Relaxed structures: C2/m Ni3Sn4(100) on I4/mcm Hf2Si(101)

5 cells of Ni3Sn4(100) on 4 of Hf2Si(101), with [001] along [1-1-1]; the film is strained by +2.5% and +1.1% in the plane and −1.4% along its normal. The learned potential PET-MAD placed the film on the substrate, for up to three pairs of terminations. DFT then relaxed up to 6 Å on each side of the interface, with the rest of the substrate held and the rest of the film rigid, and the same atoms of each slab alone.

The interface (48 Hf, 30 Ni, 24 Si and 40 Sn atoms), relaxed in r2SCAN+rVV10:
142
Lattice="5.2934 0 0 -0.2699 20.5689 0 0 0 35.84" pbc="T T F"
Hf 4.273 4.702 6.728
Hf 0.236 9.844 6.728
Hf 1.492 14.987 6.728
Hf 2.748 20.129 6.728
Si 0.401 0.236 6.875
Si 1.657 5.378 6.875
Si 2.913 10.52 6.875
Si 4.169 15.662 6.875
Hf 1.686 2.634 7.43
Hf 2.942 7.776 7.43
Hf 4.198 12.918 7.43
Hf 0.161 18.061 7.43
Hf 4.276 2.051 8.584
Hf 0.239 7.193 8.584
Hf 1.495 12.335 8.584
Hf 2.751 17.478 8.584
Si 0.373 4.44 9.019
Si 1.628 9.582 9.019
Si 2.884 14.724 9.019
Si 4.14 19.867 9.019
Hf 1.769 0.076 9.362
Hf 3.025 5.218 9.362
Hf 4.281 10.36 9.362
Hf 0.244 15.503 9.362
Hf 1.747 2.679 10.648
Hf 3.002 7.821 10.648
Hf 4.258 12.963 10.648
Hf 0.221 18.106 10.648
Si 4.396 3.45 11.02
Si 0.358 8.592 11.02
Si 1.614 13.735 11.02
Si 2.87 18.877 11.02
Hf 4.52 0.694 11.419
Hf 0.482 5.836 11.419
Hf 1.738 10.979 11.419
Hf 2.994 16.121 11.419
Hf 1.748 0.084 12.685
Hf 3.016 5.226 12.693
Hf 4.274 10.364 12.661
Hf 0.227 15.512 12.668
Si 0.367 12.752 13.042
Si 1.587 17.897 13.048
Si 3.116 2.47 13.063
Si 4.395 7.609 13.051
Hf 1.754 8.379 13.45
Hf 3.011 13.517 13.401
Hf 4.231 18.667 13.424
Hf 0.473 3.256 13.45
Hf 4.487 0.7 14.715
Hf 0.455 5.868 14.732
Hf 1.768 10.994 14.71
Hf 2.93 16.128 14.697
Si 1.842 1.51 15.093
Si 3.121 6.648 15.129
Si 4.426 11.754 15.056
Si 0.299 16.896 15.086
Hf 4.545 9.011 15.418
Hf 0.473 14.147 15.421
Hf 1.685 19.311 15.43
Hf 3.261 3.871 15.454
Hf 3.046 13.524 16.628
Hf 4.272 18.622 16.69
Hf 0.509 3.257 16.895
Hf 1.77 8.432 16.853
Si 1.836 5.623 17.03
Si 3.201 10.778 17.005
Si 4.275 15.883 17.062
Si 0.532 0.484 17.151
Hf 3.231 1.235 17.424
Hf 4.53 6.445 17.538
Hf 0.536 11.7 17.476
Hf 1.585 16.468 17.513
Ni 3.279 4.054 18.116
Ni 4.429 9.072 18.07
Sn 1.747 19.12 18.647
Ni 3.46 12.101 18.777
Ni 3.748 17.209 18.836
Ni 4.145 20.014 18.783
Sn 2.238 14.274 19.403
Sn 2.246 6.208 19.54
Sn 2.088 10.067 19.495
Sn 1.927 2.382 19.615
Sn 5.013 4.279 20.097
Sn 5.15 8.17 20.394
Sn -0.043 12.298 20.49
Sn 0.132 16.475 20.473
Sn 0.238 0.01 20.826
Ni 2.835 0.083 20.754
Ni 2.641 16.369 20.985
Ni 2.561 12.286 21.137
Ni 2.658 4.191 21.229
Ni 2.599 8.195 21.16
Ni 0.995 6.137 21.726
Ni 1.06 14.34 21.795
Ni 1.064 10.224 21.88
Ni 1.278 1.994 22.023
Ni 1.091 18.508 21.972
Sn 3.659 18.441 22.17
Sn 3.874 2.147 22.277
Sn 3.745 10.263 22.32
Sn 3.747 14.392 22.258
Sn 3.756 6.197 22.394
Sn 1.452 4.136 23.502
Sn 1.407 8.191 23.504
Sn 1.398 12.324 23.512
Sn 1.36 16.401 23.468
Sn 1.353 20.535 23.585
Ni 0.114 2.025 24.303
Ni 0.06 6.138 24.303
Ni 0.006 10.252 24.303
Ni -0.048 14.366 24.303
Ni -0.102 18.48 24.303
Sn 3.995 4.07 25.154
Sn 3.941 8.184 25.154
Sn 3.887 12.297 25.154
Sn 3.833 16.411 25.154
Sn 3.779 20.525 25.154
Sn 1.615 2.015 26.337
Sn 1.561 6.129 26.337
Sn 1.507 10.242 26.337
Sn 1.453 14.356 26.337
Sn 1.399 18.47 26.337
Ni 4.297 2.019 26.747
Ni 4.243 6.133 26.747
Ni 4.189 10.246 26.747
Ni 4.135 14.36 26.747
Ni 4.081 18.474 26.747
Ni 2.711 4.075 27.475
Ni 2.657 8.189 27.475
Ni 2.603 12.302 27.475
Ni 2.549 16.416 27.475
Ni 2.495 20.53 27.475
Sn 0.102 4.077 28.238
Sn 0.048 8.19 28.238
Sn -0.006 12.304 28.238
Sn -0.06 16.418 28.238
Sn -0.114 20.532 28.238
Sn 3.197 2.014 29.156
Sn 3.143 6.127 29.156
Sn 3.089 10.241 29.156
Sn 3.035 14.355 29.156
Sn 2.981 18.469 29.156

The strained slab of C2/m Ni3Sn4(100) alone (30 Ni and 40 Sn atoms), relaxed in r2SCAN+rVV10:
70
Lattice="5.2934 0 0 -0.2699 20.5689 0 0 0 24" pbc="T T F"
Ni 3.487 4.148 6.841
Ni 3.324 12.161 6.845
Ni 3.25 16.667 6.841
Sn 1.804 10.213 7.29
Sn 2.358 14.402 7.341
Sn 1.71 18.619 7.304
Sn 2.421 1.991 7.373
Sn 2.364 6.275 7.375
Ni 4.397 10.185 7.854
Ni 4.302 18.619 7.874
Sn 0.055 0.346 8.217
Sn 0.148 4.13 8.325
Sn -0.027 7.928 8.251
Sn -0.068 16.312 8.341
Sn -0.021 12.504 8.357
Ni 2.688 8.293 9.017
Ni 2.524 20.548 9.024
Ni 2.506 16.452 9.146
Ni 2.666 4.133 9.174
Ni 2.551 12.39 9.154
Ni 1.204 2.063 9.79
Ni 1.159 6.199 9.792
Ni 1.059 10.291 9.81
Ni 1.005 14.419 9.753
Ni 0.962 18.528 9.818
Sn 3.862 2.113 10.28
Sn 3.809 6.159 10.287
Sn 3.722 10.327 10.294
Sn 3.681 14.425 10.316
Sn 3.619 18.526 10.301
Sn 1.514 0.018 11.394
Sn 1.41 8.259 11.399
Sn 1.464 4.136 11.473
Sn 1.35 12.354 11.456
Sn 1.299 16.488 11.456
Ni 0.1 2.067 12.272
Ni 0.046 6.181 12.272
Ni -0.008 10.295 12.272
Ni -0.062 14.409 12.272
Ni -0.116 18.522 12.272
Sn 4.036 -0.001 13.124
Sn 3.982 4.113 13.124
Sn 3.928 8.226 13.124
Sn 3.874 12.34 13.124
Sn 3.82 16.454 13.124
Sn 1.601 2.058 14.306
Sn 1.547 6.171 14.306
Sn 1.493 10.285 14.306
Sn 1.439 14.399 14.306
Sn 1.385 18.513 14.306
Ni 4.284 2.062 14.716
Ni 4.23 6.175 14.716
Ni 4.176 10.289 14.716
Ni 4.122 14.403 14.716
Ni 4.068 18.517 14.716
Ni 2.751 0.004 15.445
Ni 2.697 4.117 15.445
Ni 2.643 8.231 15.445
Ni 2.589 12.345 15.445
Ni 2.535 16.459 15.445
Sn 0.143 0.005 16.207
Sn 0.089 4.119 16.207
Sn 0.035 8.233 16.207
Sn -0.019 12.347 16.207
Sn -0.073 16.46 16.207
Sn 3.184 2.056 17.126
Sn 3.13 6.17 17.126
Sn 3.076 10.284 17.126
Sn 3.022 14.398 17.126
Sn 2.968 18.511 17.126

The interface (48 Hf, 30 Ni, 24 Si and 40 Sn atoms), relaxed in r2SCAN+rVV10:
142
Lattice="5.2934 0 0 -0.2699 20.5689 0 0 0 35.84" pbc="T T F"
Hf 4.273 4.702 6.712
Hf 0.236 9.844 6.712
Hf 1.492 14.987 6.712
Hf 2.748 20.129 6.712
Si 0.401 0.236 6.859
Si 1.657 5.378 6.859
Si 2.913 10.52 6.859
Si 4.169 15.662 6.859
Hf 1.686 2.634 7.415
Hf 2.942 7.776 7.415
Hf 4.198 12.918 7.415
Hf 0.161 18.061 7.415
Hf 4.276 2.051 8.568
Hf 0.239 7.193 8.568
Hf 1.495 12.335 8.568
Hf 2.751 17.478 8.568
Si 0.373 4.44 9.003
Si 1.628 9.582 9.003
Si 2.884 14.724 9.003
Si 4.14 19.867 9.003
Hf 1.769 0.076 9.346
Hf 3.025 5.218 9.346
Hf 4.281 10.36 9.346
Hf 0.244 15.503 9.346
Hf 1.747 2.679 10.633
Hf 3.002 7.821 10.633
Hf 4.258 12.963 10.633
Hf 0.221 18.106 10.633
Si 4.396 3.45 11.004
Si 0.358 8.592 11.004
Si 1.614 13.735 11.004
Si 2.87 18.877 11.004
Hf 4.52 0.694 11.404
Hf 0.482 5.836 11.404
Hf 1.738 10.979 11.404
Hf 2.994 16.121 11.404
Hf 3.011 5.216 12.636
Hf 4.259 10.355 12.639
Hf 1.761 0.051 12.7
Hf 0.241 15.518 12.715
Si 3.141 2.445 13.028
Si 4.355 7.626 13.014
Si 0.331 12.758 13.022
Si 1.632 17.881 13.084
Hf 0.498 3.21 13.393
Hf 1.707 8.372 13.396
Hf 2.985 13.542 13.419
Hf 4.286 18.646 13.46
Hf 0.39 5.857 14.631
Hf 1.68 10.961 14.624
Hf 4.546 0.71 14.711
Hf 3.018 16.126 14.792
Si 3.074 6.64 15.035
Si 4.319 11.751 14.983
Si 1.918 1.463 15.09
Si 0.386 16.907 15.215
Hf 3.288 3.844 15.364
Hf 4.447 8.978 15.437
Hf 0.505 14.12 15.443
Hf 1.819 19.283 15.476
Hf 0.51 3.262 16.619
Hf 1.665 8.326 16.746
Si 1.834 5.565 16.776
Hf 3.122 13.463 16.756
Si 3.045 10.742 17.005
Si 0.601 0.486 17.064
Hf 4.389 18.633 17.051
Hf 0.371 11.478 17.25
Si 4.428 15.889 17.154
Hf 3.412 1.365 17.465
Hf 4.394 6.212 17.493
Hf 1.815 16.579 17.606
Sn 0.833 14.018 18.547
Sn 1.794 19.323 18.475
Sn 1.261 2.142 19.167
Sn 1.479 6.043 19.211
Sn 1.435 9.953 19.302
Ni 4.963 16.218 19.362
Ni 4.993 20.479 19.413
Ni 5.135 4.083 19.518
Ni -0.055 7.969 19.555
Ni 5.129 12.062 19.741
Sn 3.62 14.143 20.346
Sn 3.864 18.311 20.338
Sn 3.865 1.878 20.487
Sn 3.884 6.016 20.572
Sn 3.881 10.027 20.554
Sn 1.347 16.333 21.332
Sn 1.266 20.315 21.541
Sn 1.44 3.927 21.684
Sn 1.429 8.041 21.738
Sn 1.415 12.174 21.681
Ni 3.974 16.25 21.93
Ni 3.933 20.346 22.045
Ni 4.111 3.901 22.097
Ni 4.033 12.17 22.121
Ni 4.1 8.029 22.159
Ni 2.494 14.27 22.833
Ni 2.467 18.29 22.782
Ni 2.663 1.82 22.868
Ni 2.625 5.96 22.932
Ni 2.578 10.099 22.964
Sn -0.141 14.307 23.305
Sn -0.191 18.264 23.34
Sn 0 1.81 23.39
Sn -0.111 10.124 23.439
Sn -0.07 5.962 23.452
Sn 2.971 3.924 24.564
Sn 2.917 8.038 24.564
Sn 2.863 12.152 24.564
Sn 2.809 16.265 24.564
Sn 2.755 20.379 24.564
Ni 1.595 1.854 25.352
Ni 1.541 5.968 25.352
Ni 1.487 10.082 25.352
Ni 1.433 14.196 25.352
Ni 1.379 18.309 25.352
Sn 0.175 3.901 26.145
Sn 0.121 8.015 26.145
Sn 0.067 12.129 26.145
Sn 0.013 16.242 26.145
Sn -0.041 20.356 26.145
Sn 3.028 1.845 27.499
Sn 2.974 5.959 27.499
Sn 2.92 10.073 27.499
Sn 2.866 14.187 27.499
Sn 2.812 18.3 27.499
Ni 0.412 1.851 27.753
Ni 0.358 5.965 27.753
Ni 0.304 10.079 27.753
Ni 0.25 14.193 27.753
Ni 0.196 18.306 27.753
Ni 4.157 3.912 28.378
Ni 4.103 8.026 28.378
Ni 4.049 12.14 28.378
Ni 3.995 16.254 28.378
Ni 3.941 20.367 28.378
Sn 1.386 3.899 29.158
Sn 1.332 8.013 29.158
Sn 1.278 12.127 29.158
Sn 1.224 16.241 29.158
Sn 1.17 20.355 29.158

The strained slab of C2/m Ni3Sn4(100) alone (30 Ni and 40 Sn atoms), relaxed in r2SCAN+rVV10:
70
Lattice="5.2934 0 0 -0.2699 20.5689 0 0 0 24" pbc="T T F"
Sn 1.215 1.906 6.901
Sn 1.161 6.019 6.901
Sn 1.107 10.133 6.901
Sn 1.053 14.247 6.901
Sn 0.999 18.361 6.9
Ni -0.026 3.949 7.755
Ni -0.08 8.063 7.755
Ni -0.134 12.177 7.755
Ni -0.188 16.29 7.755
Ni -0.242 20.404 7.755
Sn 3.766 1.877 8.37
Sn 3.712 5.991 8.37
Sn 3.658 10.105 8.37
Sn 3.604 14.219 8.37
Sn 3.55 18.332 8.37
Sn 1.554 3.933 9.624
Sn 1.5 8.047 9.624
Sn 1.446 12.161 9.624
Sn 1.392 16.275 9.624
Sn 1.338 20.389 9.624
Ni 4.151 3.939 10.052
Ni 4.097 8.052 10.052
Ni 4.043 12.166 10.052
Ni 3.989 16.28 10.052
Ni 3.935 20.394 10.052
Ni 2.704 1.878 10.899
Ni 2.65 5.991 10.899
Ni 2.596 10.105 10.899
Ni 2.542 14.219 10.899
Ni 2.488 18.333 10.899
Sn 0.015 1.881 11.346
Sn -0.039 5.995 11.346
Sn -0.093 10.108 11.346
Sn -0.147 14.222 11.346
Sn -0.201 18.336 11.346
Sn 2.984 3.939 12.544
Sn 2.93 8.052 12.544
Sn 2.876 12.166 12.544
Sn 2.822 16.28 12.544
Sn 2.768 20.394 12.544
Ni 1.608 1.869 13.332
Ni 1.554 5.982 13.332
Ni 1.5 10.096 13.332
Ni 1.446 14.21 13.332
Ni 1.392 18.324 13.332
Sn 0.188 3.915 14.125
Sn 0.134 8.029 14.125
Sn 0.08 12.143 14.125
Sn 0.026 16.257 14.125
Sn -0.028 20.371 14.125
Sn 3.041 1.86 15.479
Sn 2.987 5.973 15.479
Sn 2.933 10.087 15.479
Sn 2.879 14.201 15.479
Sn 2.825 18.315 15.479
Ni 0.425 1.866 15.733
Ni 0.371 5.979 15.733
Ni 0.317 10.093 15.733
Ni 0.263 14.207 15.733
Ni 0.209 18.321 15.733
Ni 4.17 3.927 16.358
Ni 4.116 8.041 16.358
Ni 4.062 12.154 16.358
Ni 4.008 16.268 16.358
Ni 3.954 20.382 16.358
Sn 1.399 3.914 17.138
Sn 1.345 8.027 17.138
Sn 1.291 12.141 17.138
Sn 1.237 16.255 17.138
Sn 1.183 20.369 17.138

The interface (48 Hf, 30 Ni, 24 Si and 40 Sn atoms), relaxed in r2SCAN+rVV10:
142
Lattice="5.2934 0 0 -0.2699 20.5689 0 0 0 35.84" pbc="T T F"
Hf 4.273 4.702 6.64
Hf 0.236 9.844 6.64
Hf 1.492 14.987 6.64
Hf 2.748 20.129 6.64
Si 0.401 0.236 6.788
Si 1.657 5.378 6.788
Si 2.913 10.52 6.788
Si 4.169 15.662 6.788
Hf 1.686 2.634 7.343
Hf 2.942 7.776 7.343
Hf 4.198 12.918 7.343
Hf 0.161 18.061 7.343
Hf 4.276 2.051 8.496
Hf 0.239 7.193 8.496
Hf 1.495 12.335 8.496
Hf 2.751 17.478 8.496
Si 0.373 4.44 8.931
Si 1.628 9.582 8.931
Si 2.884 14.724 8.931
Si 4.14 19.867 8.931
Hf 1.769 0.076 9.275
Hf 3.025 5.218 9.275
Hf 4.281 10.36 9.275
Hf 0.244 15.503 9.275
Hf 1.747 2.679 10.561
Hf 3.002 7.821 10.561
Hf 4.258 12.963 10.561
Hf 0.221 18.106 10.561
Si 4.396 3.45 10.932
Si 0.358 8.592 10.932
Si 1.614 13.735 10.932
Si 2.87 18.877 10.932
Hf 4.52 0.694 11.332
Hf 0.482 5.836 11.332
Hf 1.738 10.979 11.332
Hf 2.994 16.121 11.332
Hf 1.742 0.075 12.602
Hf 3.01 5.213 12.597
Hf 4.285 10.371 12.585
Hf 0.237 15.497 12.601
Si 3.101 2.475 12.971
Si 4.386 7.604 12.959
Si 0.373 12.748 12.967
Si 1.597 17.888 12.963
Hf 0.458 3.239 13.349
Hf 1.748 8.376 13.33
Hf 3.027 13.515 13.335
Hf 4.238 18.646 13.355
Hf 4.43 0.708 14.619
Hf 0.462 5.836 14.645
Hf 1.803 10.983 14.607
Hf 2.971 16.118 14.62
Si 3.127 6.636 14.944
Si 1.789 1.487 15.011
Si 4.454 11.768 15.003
Si 0.348 16.873 15.028
Hf 4.567 9.016 15.347
Hf 3.199 3.858 15.399
Hf 0.534 14.122 15.354
Hf 1.681 19.245 15.378
Hf 1.855 8.425 16.615
Hf 4.155 18.596 16.572
Hf 0.452 3.262 16.657
Hf 3.093 13.496 16.734
Si 0.558 0.392 16.863
Si 4.383 15.875 16.89
Si 3.228 10.759 16.996
Si 1.872 5.68 17.07
Hf 4.422 6.621 17.289
Hf 0.67 11.526 17.295
Hf 3.204 1.227 17.391
Hf 1.807 16.513 17.462
Sn 4.987 9.226 18.566
Sn 0.288 14.033 18.574
Ni 3.88 11.848 18.924
Sn 0.356 18.481 18.933
Ni 2.415 9.82 19.041
Ni 4.297 16.174 19.09
Sn 0.545 1.575 19.213
Sn 0.413 5.253 19.307
Ni 3.002 5.521 19.291
Ni 2.836 14.052 19.401
Ni 2.915 18.169 19.431
Ni 3.155 1.539 19.87
Ni 4.498 7.452 20.227
Sn 1.613 11.858 20.447
Ni 4.423 20.118 20.386
Ni 4.615 3.434 20.523
Sn 1.861 7.698 20.474
Sn 1.69 16.046 20.539
Sn 2.101 3.59 20.907
Sn 1.846 20.04 20.852
Sn 4.177 9.76 21.716
Sn 4.146 13.825 21.727
Sn 4.16 17.884 21.806
Sn 4.242 5.628 22.018
Sn 4.425 1.438 22.162
Ni 0.345 7.718 22.63
Ni 0.277 11.798 22.619
Ni 0.262 15.894 22.66
Ni 0.46 3.569 22.792
Ni 0.256 19.95 22.783
Sn 1.763 5.673 23.549
Sn 1.737 9.754 23.464
Sn 1.694 13.84 23.475
Sn 1.681 17.931 23.526
Sn 1.874 1.503 23.593
Sn 4.157 3.562 24.693
Sn 4.103 7.676 24.693
Sn 4.049 11.79 24.693
Sn 3.995 15.904 24.693
Sn 3.941 20.017 24.693
Ni 1.526 3.56 25.199
Ni 1.472 7.674 25.199
Ni 1.419 11.788 25.199
Ni 1.365 15.902 25.199
Ni 1.31 20.015 25.199
Ni 3.05 1.505 25.938
Ni 2.996 5.619 25.938
Ni 2.942 9.732 25.938
Ni 2.888 13.846 25.938
Ni 2.834 17.96 25.938
Sn 0.433 1.501 26.471
Sn 0.379 5.615 26.471
Sn 0.325 9.729 26.471
Sn 0.271 13.842 26.471
Sn 0.217 17.956 26.471
Sn 2.626 3.56 27.688
Sn 2.572 7.673 27.688
Sn 2.518 11.787 27.688
Sn 2.464 15.901 27.688
Sn 2.41 20.015 27.688
Ni 4.131 1.52 28.317
Ni 4.077 5.634 28.317
Ni 4.023 9.748 28.317
Ni 3.969 13.861 28.317
Ni 3.915 17.975 28.317
Sn 0.021 3.596 29.193
Sn -0.033 7.71 29.193
Sn -0.087 11.824 29.193
Sn -0.141 15.937 29.193
Sn -0.195 20.051 29.193

The strained slab of C2/m Ni3Sn4(100) alone (30 Ni and 40 Sn atoms), relaxed in r2SCAN+rVV10:
70
Lattice="5.2934 0 0 -0.2699 20.5689 0 0 0 24" pbc="T T F"
Sn 0.348 1.5 6.963
Sn 0.294 5.614 6.963
Sn 0.241 9.727 6.963
Sn 0.187 13.841 6.963
Sn 0.133 17.955 6.963
Ni 3.118 1.507 7.65
Ni 3.064 5.62 7.65
Ni 3.01 9.734 7.65
Ni 2.956 13.848 7.65
Ni 2.902 17.962 7.65
Ni 4.608 3.559 8.268
Ni 4.554 7.673 8.268
Ni 4.5 11.787 8.268
Ni 4.446 15.901 8.268
Ni 4.392 20.015 8.268
Sn 1.95 3.555 8.529
Sn 1.896 7.669 8.529
Sn 1.842 11.783 8.529
Sn 1.788 15.897 8.529
Sn 1.734 20.011 8.529
Sn 4.388 1.497 9.904
Sn 4.334 5.611 9.904
Sn 4.28 9.725 9.904
Sn 4.226 13.838 9.904
Sn 4.172 17.952 9.904
Ni 0.477 3.567 10.646
Ni 0.423 7.681 10.646
Ni 0.369 11.795 10.646
Ni 0.315 15.908 10.646
Ni 0.261 20.022 10.646
Sn 1.902 1.523 11.462
Sn 1.849 5.637 11.462
Sn 1.794 9.751 11.462
Sn 1.74 13.864 11.462
Sn 1.687 17.978 11.462
Sn 4.191 3.578 12.637
Sn 4.138 7.691 12.637
Sn 4.083 11.805 12.637
Sn 4.029 15.919 12.637
Sn 3.975 20.033 12.637
Ni 1.561 3.576 13.142
Ni 1.507 7.689 13.142
Ni 1.453 11.803 13.142
Ni 1.399 15.917 13.142
Ni 1.345 20.031 13.142
Ni 3.084 1.52 13.881
Ni 3.03 5.634 13.881
Ni 2.976 9.748 13.881
Ni 2.922 13.862 13.881
Ni 2.868 17.975 13.881
Sn 0.467 1.517 14.414
Sn 0.413 5.63 14.414
Sn 0.359 9.744 14.414
Sn 0.305 13.858 14.414
Sn 0.251 17.972 14.414
Sn 2.66 3.575 15.631
Sn 2.606 7.689 15.631
Sn 2.552 11.803 15.631
Sn 2.498 15.916 15.631
Sn 2.444 20.03 15.631
Ni 4.165 1.536 16.261
Ni 4.111 5.649 16.261
Ni 4.057 9.763 16.261
Ni 4.003 13.877 16.261
Ni 3.949 17.991 16.261
Sn 0.055 3.611 17.136
Sn 0.001 7.725 17.136
Sn -0.053 11.839 17.136
Sn -0.107 15.953 17.136
Sn -0.161 20.067 17.136
